Relaxed crystal structures

Cs2CuAuF8 (Immm), relaxed in r2SCAN:
{"group": "Immm", "cell": {"a": 5.338, "b": 6.448, "c": 12.48}, "sites": [["Cs", "4i", 0, 0, 0.2198], ["Cu", "2b", 0, 0.5, 0.5], ["Au", "2d", 0.5, 0, 0.5], ["F", "4g", 0, 0.2011, 0], ["F", "4j", 0.5, 0, 0.3449], ["F", "8l", 0, 0.3097, 0.3994]]}

CsAuF4 (Immm), relaxed in r2SCAN:
{"group": "Immm", "cell": {"a": 5.389, "b": 6.64, "c": 12.676}, "sites": [["Cs", "4i", 0, 0, 0.2161], ["Au", "2b", 0, 0.5, 0.5], ["Au", "2d", 0.5, 0, 0.5], ["F", "4g", 0, 0.2095, 0], ["F", "4j", 0.5, 0, 0.3472], ["F", "8l", 0, 0.2985, 0.3898]]}

AgAuF4 (I4/mcm), relaxed in r2SCAN:
{"group": "I4/mcm", "cell": {"a": 5.731, "c": 10.746}, "sites": [["Ag", "4a", 0, 0, 0.25], ["Au", "4d", 0, 0.5, 0], ["F", "16l", 0.1709, 0.6709, 0.1277]]}

Lu2AuO2F3 (R-3m), relaxed in r2SCAN:
{"group": "R-3m", "cell": {"a": 3.68, "c": 29.993}, "sites": [["Au", "3a", 0, 0, 0], ["O", "6c", 0, 0, 0.0672], ["Lu", "6c", 0, 0, 0.4292], ["F", "6c", 0, 0, 0.2158], ["F", "3b", 0, 0, 0.5]]}

Lu2AuO2Br3 (P-1), relaxed in r2SCAN:
{"group": "P-1", "cell": {"a": 3.763, "b": 7.489, "c": 14.247, "alpha": 97.56, "beta": 86.6, "gamma": 90}, "sites": [["Lu", "2i", 0.2323, 0.1446, 0.0786], ["Lu", "2i", 0.2325, 0.6447, 0.0783], ["O", "2i", 0.7499, 0.1249, 0.0005], ["O", "2i", 0.7501, 0.6252, -0.0001], ["Br", "2i", 0.7061, 0.4256, 0.196], ["Br", "2i", 0.7062, 0.9226, 0.1959], ["Br", "2i", 0.2165, 0.2262, 0.4048], ["Au", "1b", 0, 0, 0.5], ["Au", "1g", 0, 0.5, 0.5]]}

Lu2AuO2Br3 (P21/m), relaxed in r2SCAN:
{"group": "P2_1/m", "cell": {"a": 7.619, "b": 3.794, "c": 12.122, "beta": 97}, "sites": [["Lu", "2e", 0.1364, 0.25, 0.0947], ["Lu", "2e", 0.6472, 0.25, 0.0865], ["O", "2e", 0.1242, 0.75, 0.0059], ["O", "2e", 0.6261, 0.75, -0.0068], ["Br", "2e", 0.4347, 0.75, 0.2262], ["Br", "2e", 0.9078, 0.75, 0.2211], ["Br", "2e", 0.8125, 0.75, 0.5799], ["Au", "2e", 0.5732, 0.75, 0.4299]]}

Lu2AuO2I3 (P-1), relaxed in r2SCAN:
{"group": "P-1", "cell": {"a": 3.894, "b": 7.695, "c": 15.9, "alpha": 96.95, "beta": 87.08, "gamma": 90}, "sites": [["Lu", "2i", 0.2361, 0.1417, 0.067], ["Lu", "2i", 0.2362, 0.6418, 0.0669], ["O", "2i", 0.7499, 0.1251, 0.0005], ["O", "2i", 0.75, 0.6252, 0.0003], ["I", "2i", 0.7111, 0.4224, 0.1873], ["I", "2i", 0.7106, 0.9214, 0.1873], ["I", "2i", 0.2221, 0.226, 0.4039], ["Au", "1b", 0, 0, 0.5], ["Au", "1g", 0, 0.5, 0.5]]}

LaAuO2F2 (C2/c), relaxed in r2SCAN:
{"group": "I2/a", "cell": {"a": 10.531, "b": 5.8, "c": 5.936, "beta": 87.89}, "sites": [["La", "4e", 0.25, 0.0425, 0], ["Au", "4b", 0, 0.5, 0], ["O", "8f", 0.1267, 0.3211, 0.8189], ["F", "8f", 0.1367, 0.6689, 0.1562]]}
